Relaxed structures: P63/mmc InSe(0001) on Pm-3m BaSnO3(100)

6 cells of InSe(0001) on 5 of BaSnO3(100), with [11-20] along [010]; the film is strained by +2.4% and −1.4% in the plane and −0.2% along its normal. The learned potential PET-MAD placed the film on the substrate, for up to three pairs of terminations. DFT then relaxed up to 6 Å on each side of the interface, with the rest of the substrate held and the rest of the film rigid, and the same atoms of each slab alone.

The interface (25 Ba, 36 In, 75 O, 36 Se and 25 Sn atoms), relaxed in r2SCAN+rVV10:
197
Lattice="4.1233 0 0 0 20.6164 0 0 0 57.6" pbc="T T F"
O 2.059 2.06 6.936
O 2.059 6.183 6.936
O 2.059 10.307 6.936
O 2.059 14.43 6.936
O 2.059 18.553 6.936
Ba 0.001 -0.001 7.06
Ba 0.001 4.122 7.06
Ba 0.001 8.245 7.06
Ba 0.001 12.369 7.06
Ba 0.001 16.492 7.06
O 2.062 -0.002 8.996
O 0 2.06 8.996
Sn 2.061 2.059 8.975
O 2.062 4.122 8.996
O 0 6.183 8.996
Sn 2.061 6.183 8.975
O 2.062 8.245 8.996
O 0 10.307 8.996
Sn 2.061 10.306 8.975
O 2.062 12.368 8.996
O 0 14.43 8.996
Sn 2.061 14.429 8.975
O 2.062 16.491 8.996
O 0 18.553 8.996
Sn 2.061 18.552 8.975
O 2.061 2.062 11.046
O 2.061 6.185 11.046
O 2.061 10.309 11.046
O 2.061 14.432 11.046
O 2.061 18.555 11.046
Ba 4.121 4.12 11.075
Ba 4.121 8.244 11.075
Ba 4.121 12.367 11.075
Ba 4.121 16.49 11.075
Ba 4.121 20.614 11.075
O 2.062 0 13.109
O 0 2.062 13.109
Sn 2.062 2.062 13.109
O 2.062 4.123 13.109
O 0 6.185 13.109
Sn 2.062 6.185 13.109
O 2.062 8.246 13.109
O 0 10.308 13.109
Sn 2.062 10.308 13.109
O 2.062 12.37 13.109
O 0 14.431 13.109
Sn 2.062 14.431 13.109
O 2.062 16.493 13.109
O 0 18.555 13.109
Sn 2.062 18.555 13.109
Ba 0 0 15.17
O 2.062 2.062 15.17
Ba 0 4.123 15.17
O 2.062 6.185 15.17
Ba 0 8.246 15.17
O 2.062 10.308 15.17
Ba 0 12.37 15.17
O 2.062 14.431 15.17
Ba 0 16.493 15.17
O 2.062 18.555 15.17
O 2.062 0 17.232
O 0 2.062 17.232
Sn 2.062 2.062 17.232
O 2.062 4.123 17.232
O 0 6.185 17.232
Sn 2.062 6.185 17.232
O 2.062 8.246 17.232
O 0 10.308 17.232
Sn 2.062 10.308 17.232
O 2.062 12.37 17.232
O 0 14.431 17.232
Sn 2.062 14.431 17.232
O 2.062 16.493 17.232
O 0 18.555 17.232
Sn 2.062 18.555 17.232
Ba 0 0 19.294
O 2.062 2.062 19.294
Ba 0 4.123 19.294
O 2.062 6.185 19.294
Ba 0 8.246 19.294
O 2.062 10.308 19.294
Ba 0 12.37 19.294
O 2.062 14.431 19.294
Ba 0 16.493 19.294
O 2.062 18.555 19.294
O 0 2.061 21.35
Sn 2.062 2.056 21.344
Sn 2.062 6.192 21.346
O 0 14.432 21.334
Sn 2.062 14.433 21.337
O 2.062 4.125 21.362
O 0 6.188 21.353
O 2.062 8.252 21.352
O 0 10.303 21.368
Sn 2.062 10.308 21.357
O 2.062 12.363 21.355
O 2.062 16.501 21.354
O 0 18.561 21.369
Sn 2.062 18.556 21.358
O 2.062 20.611 21.352
O 2.062 2.021 23.397
Ba 0 4.125 23.428
O 2.062 6.229 23.403
O 2.061 10.297 23.44
Ba 0 12.363 23.447
O 2.063 14.437 23.373
O 2.061 18.564 23.442
Ba 4.123 8.264 23.471
Ba 0 16.504 23.45
Ba 0 20.599 23.47
O 2.062 4.124 25.33
O 0.001 14.431 25.338
O 0 2.097 25.447
Sn 2.062 2.065 25.406
Sn 2.062 6.184 25.414
O 2.062 12.393 25.444
Sn 2.063 14.433 25.379
O 2.06 0.012 25.505
O 0 6.151 25.46
O 2.06 8.239 25.51
Sn 2.061 10.32 25.477
O 4.122 10.315 25.495
O 2.062 16.472 25.459
Sn 2.061 18.546 25.481
O 4.122 18.555 25.494
Se 4.093 0.781 28.455
Se 2.031 4.197 28.523
Se 4.093 7.615 28.465
Se 2.033 10.993 28.48
Se 4.089 14.5 28.493
Se 2.033 17.986 28.499
In 2.032 8.664 29.749
In 4.093 12.153 29.7
In 2.029 15.627 29.737
In 4.094 19.121 29.735
In 2.031 1.856 29.752
In 4.093 5.314 29.751
In 2.029 1.87 32.53
In 4.09 5.301 32.526
In 2.029 8.729 32.528
In 4.091 12.162 32.515
In 2.029 15.62 32.531
In 4.091 19.051 32.525
Se 4.091 0.755 33.778
Se 2.029 4.191 33.778
Se 4.091 7.627 33.778
Se 2.029 11.063 33.778
Se 4.091 14.499 33.778
Se 2.029 17.935 33.778
Se 2.032 1.857 36.905
Se 4.094 5.293 36.905
Se 2.032 8.729 36.905
Se 4.094 12.165 36.905
Se 2.032 15.601 36.905
Se 4.094 19.037 36.905
In 4.094 0.743 38.164
In 2.032 4.179 38.164
In 4.094 7.615 38.164
In 2.032 11.052 38.164
In 4.094 14.488 38.164
In 2.032 17.924 38.164
In 4.093 0.751 40.957
In 2.032 4.187 40.957
In 4.093 7.623 40.957
In 2.032 11.059 40.957
In 4.093 14.496 40.957
In 2.032 17.932 40.957
Se 2.032 1.863 42.214
Se 4.094 5.299 42.214
Se 2.032 8.735 42.214
Se 4.094 12.171 42.214
Se 2.032 15.607 42.214
Se 4.094 19.044 42.214
Se 4.089 0.76 45.344
Se 2.028 4.196 45.344
Se 4.089 7.632 45.344
Se 2.028 11.068 45.344
Se 4.089 14.504 45.344
Se 2.028 17.94 45.344
In 2.027 1.873 46.6
In 4.089 5.309 46.6
In 2.027 8.745 46.6
In 4.089 12.181 46.6
In 2.027 15.617 46.6
In 4.089 19.053 46.6
In 2.037 1.871 49.391
In 4.098 5.308 49.391
In 2.037 8.744 49.391
In 4.098 12.18 49.391
In 2.037 15.616 49.391
In 4.098 19.052 49.391
Se 4.097 0.76 50.651
Se 2.036 4.196 50.651
Se 4.097 7.632 50.651
Se 2.036 11.068 50.651
Se 4.097 14.505 50.651
Se 2.036 17.941 50.651

The strained slab of P63/mmc InSe(0001) alone (36 In and 36 Se atoms), relaxed in r2SCAN+rVV10:
72
Lattice="4.1233 0 0 0 20.6164 0 0 0 35.84" pbc="T T F"
Se 4.094 0.757 6.83
Se 2.032 4.192 6.829
Se 4.094 7.628 6.83
Se 2.032 11.065 6.83
Se 4.094 14.5 6.83
Se 2.032 17.937 6.83
In 2.033 1.869 8.089
In 4.094 5.304 8.088
In 2.033 8.741 8.089
In 4.094 12.177 8.09
In 2.033 15.613 8.089
In 4.094 19.05 8.09
In 2.023 1.87 10.884
In 4.084 5.306 10.884
In 2.023 8.742 10.884
In 4.084 12.177 10.884
In 2.023 15.614 10.884
In 4.084 19.05 10.885
Se 4.084 0.758 12.138
Se 2.023 4.194 12.138
Se 4.084 7.63 12.138
Se 2.023 11.066 12.138
Se 4.084 14.502 12.138
Se 2.023 17.938 12.138
Se 2.026 1.86 15.265
Se 4.088 5.296 15.265
Se 2.026 8.732 15.265
Se 4.088 12.168 15.265
Se 2.026 15.604 15.265
Se 4.088 19.04 15.265
In 4.088 0.747 16.523
In 2.026 4.183 16.523
In 4.088 7.619 16.523
In 2.026 11.055 16.523
In 4.088 14.491 16.523
In 2.026 17.927 16.523
In 4.087 0.754 19.317
In 2.026 4.191 19.317
In 4.087 7.627 19.317
In 2.026 11.063 19.317
In 4.087 14.499 19.317
In 2.026 17.935 19.317
Se 2.026 1.866 20.573
Se 4.088 5.303 20.573
Se 2.026 8.739 20.573
Se 4.088 12.175 20.573
Se 2.026 15.611 20.573
Se 4.088 19.047 20.573
Se 4.083 0.763 23.704
Se 2.022 4.199 23.704
Se 4.083 7.635 23.704
Se 2.022 11.071 23.704
Se 4.083 14.507 23.704
Se 2.022 17.943 23.704
In 2.021 1.876 24.96
In 4.083 5.312 24.96
In 2.021 8.748 24.96
In 4.083 12.184 24.96
In 2.021 15.621 24.96
In 4.083 19.057 24.96
In 2.03 1.875 27.751
In 4.092 5.311 27.751
In 2.03 8.747 27.751
In 4.092 12.183 27.751
In 2.03 15.619 27.751
In 4.092 19.055 27.751
Se 4.091 0.763 29.011
Se 2.03 4.199 29.011
Se 4.091 7.636 29.011
Se 2.03 11.072 29.011
Se 4.091 14.508 29.011
Se 2.03 17.944 29.011

The interface (25 Ba, 36 In, 75 O, 36 Se and 25 Sn atoms), relaxed in r2SCAN+rVV10:
197
Lattice="4.1233 0 0 0 20.6164 0 0 0 57.6" pbc="T T F"
O 2.064 -0.002 6.849
O 4.122 2.059 6.849
O 2.064 4.122 6.849
O 4.122 6.182 6.849
O 2.064 8.245 6.849
O 4.122 10.306 6.849
O 2.064 12.368 6.849
O 4.122 14.429 6.849
O 2.064 16.491 6.849
O 4.122 18.552 6.849
Sn 2.06 2.06 6.867
Sn 2.06 6.184 6.867
Sn 2.06 10.307 6.867
Sn 2.06 14.43 6.867
Sn 2.06 18.553 6.867
Ba 4.122 4.12 8.84
Ba 4.122 8.243 8.84
Ba 4.122 12.366 8.84
Ba 4.122 16.49 8.84
Ba 4.122 20.613 8.84
O 2.062 2.061 8.893
O 2.062 6.184 8.893
O 2.062 10.307 8.893
O 2.062 14.43 8.893
O 2.062 18.554 8.893
O 0.001 2.061 10.949
O 0.001 6.184 10.949
O 0.001 10.308 10.949
O 0.001 14.431 10.949
O 0.001 18.554 10.949
O 2.064 -0.002 10.95
Sn 2.062 2.06 10.955
O 2.064 4.122 10.95
Sn 2.062 6.183 10.955
O 2.064 8.245 10.95
Sn 2.062 10.306 10.955
O 2.064 12.368 10.95
Sn 2.062 14.43 10.955
O 2.064 16.491 10.95
Sn 2.062 18.553 10.955
Ba 0 0 13.01
O 2.062 2.062 13.01
Ba 0 4.123 13.01
O 2.062 6.185 13.01
Ba 0 8.246 13.01
O 2.062 10.308 13.01
Ba 0 12.37 13.01
O 2.062 14.431 13.01
Ba 0 16.493 13.01
O 2.062 18.555 13.01
O 2.062 0 15.071
O 0 2.062 15.071
Sn 2.062 2.062 15.071
O 2.062 4.123 15.071
O 0 6.185 15.071
Sn 2.062 6.185 15.071
O 2.062 8.246 15.071
O 0 10.308 15.071
Sn 2.062 10.308 15.071
O 2.062 12.37 15.071
O 0 14.431 15.071
Sn 2.062 14.431 15.071
O 2.062 16.493 15.071
O 0 18.555 15.071
Sn 2.062 18.555 15.071
Ba 0 0 17.133
O 2.062 2.062 17.133
Ba 0 4.123 17.133
O 2.062 6.185 17.133
Ba 0 8.246 17.133
O 2.062 10.308 17.133
Ba 0 12.37 17.133
O 2.062 14.431 17.133
Ba 0 16.493 17.133
O 2.062 18.555 17.133
O 2.062 0 19.195
O 0 2.062 19.195
Sn 2.062 2.062 19.195
O 2.062 4.123 19.195
O 0 6.185 19.195
Sn 2.062 6.185 19.195
O 2.062 8.246 19.195
O 0 10.308 19.195
Sn 2.062 10.308 19.195
O 2.062 12.37 19.195
O 0 14.431 19.195
Sn 2.062 14.431 19.195
O 2.062 16.493 19.195
O 0 18.555 19.195
Sn 2.062 18.555 19.195
Ba 4.123 0.001 21.236
Ba 0.001 4.122 21.236
Ba 0.001 8.248 21.236
Ba 0 12.37 21.236
Ba 0.001 16.493 21.233
O 2.06 2.064 21.255
O 2.066 6.185 21.254
O 2.06 10.306 21.255
O 2.063 14.428 21.252
O 2.062 18.559 21.252
O 2.058 0.002 23.304
Sn 2.058 2.062 23.334
O 4.12 2.066 23.305
O 2.064 4.125 23.307
O 0.008 6.185 23.302
Sn 2.069 6.185 23.33
O 2.065 8.247 23.306
Sn 2.058 10.308 23.334
O 4.12 10.305 23.305
O 2.058 12.368 23.303
O 0.002 14.425 23.297
Sn 2.063 14.429 23.329
O 2.067 16.493 23.287
O 0.002 18.561 23.297
Sn 2.063 18.557 23.329
Ba 4.11 0.002 25.246
Ba 0.004 4.122 25.245
Ba 0.007 8.248 25.244
Ba 4.112 12.366 25.246
Ba 0.012 16.492 25.22
O 2.05 2.062 25.372
O 2.084 6.187 25.369
O 2.049 10.311 25.372
O 2.069 14.435 25.366
O 2.067 18.551 25.366
Se 3.379 2.75 28.542
Se 1.314 6.178 28.489
Se 3.379 9.603 28.539
Se 1.341 13.039 28.541
Se 1.343 19.937 28.547
Se 3.363 16.486 28.61
In 3.409 0.44 29.817
In 1.308 3.876 29.8
In 3.386 7.26 29.796
In 1.313 10.705 29.796
In 3.405 14.135 29.814
In 1.3 17.632 29.824
In 3.382 0.422 32.602
In 1.325 3.856 32.59
In 3.38 7.285 32.588
In 1.325 10.717 32.589
In 3.383 14.154 32.601
In 1.323 17.6 32.605
Se 3.384 2.741 33.847
Se 1.322 6.177 33.847
Se 3.384 9.613 33.847
Se 1.322 13.049 33.847
Se 3.384 16.485 33.847
Se 1.322 19.921 33.847
Se 3.387 0.406 36.974
Se 1.326 3.842 36.974
Se 3.387 7.279 36.974
Se 1.326 10.715 36.974
Se 3.387 14.151 36.974
Se 1.326 17.587 36.974
In 3.387 2.729 38.233
In 1.326 6.165 38.233
In 3.387 9.601 38.233
In 1.326 13.037 38.233
In 3.387 16.473 38.233
In 1.326 19.91 38.233
In 3.387 2.737 41.026
In 1.325 6.173 41.026
In 3.387 9.609 41.026
In 1.325 13.045 41.026
In 3.387 16.481 41.026
In 1.325 19.918 41.026
Se 3.387 0.413 42.283
Se 1.326 3.849 42.283
Se 3.387 7.285 42.283
Se 1.326 10.721 42.283
Se 3.387 14.157 42.283
Se 1.326 17.593 42.283
Se 3.383 2.746 45.413
Se 1.321 6.182 45.413
Se 3.383 9.618 45.413
Se 1.321 13.054 45.413
Se 3.383 16.49 45.413
Se 1.321 19.926 45.413
In 3.382 0.423 46.669
In 1.321 3.859 46.669
In 3.382 7.295 46.669
In 1.321 10.731 46.669
In 3.382 14.167 46.669
In 1.321 17.603 46.669
In 3.392 0.421 49.46
In 1.33 3.857 49.46
In 3.392 7.293 49.46
In 1.33 10.729 49.46
In 3.392 14.165 49.46
In 1.33 17.602 49.46
Se 3.391 2.746 50.72
Se 1.329 6.182 50.72
Se 3.391 9.618 50.72
Se 1.329 13.054 50.72
Se 3.391 16.49 50.72
Se 1.329 19.926 50.72
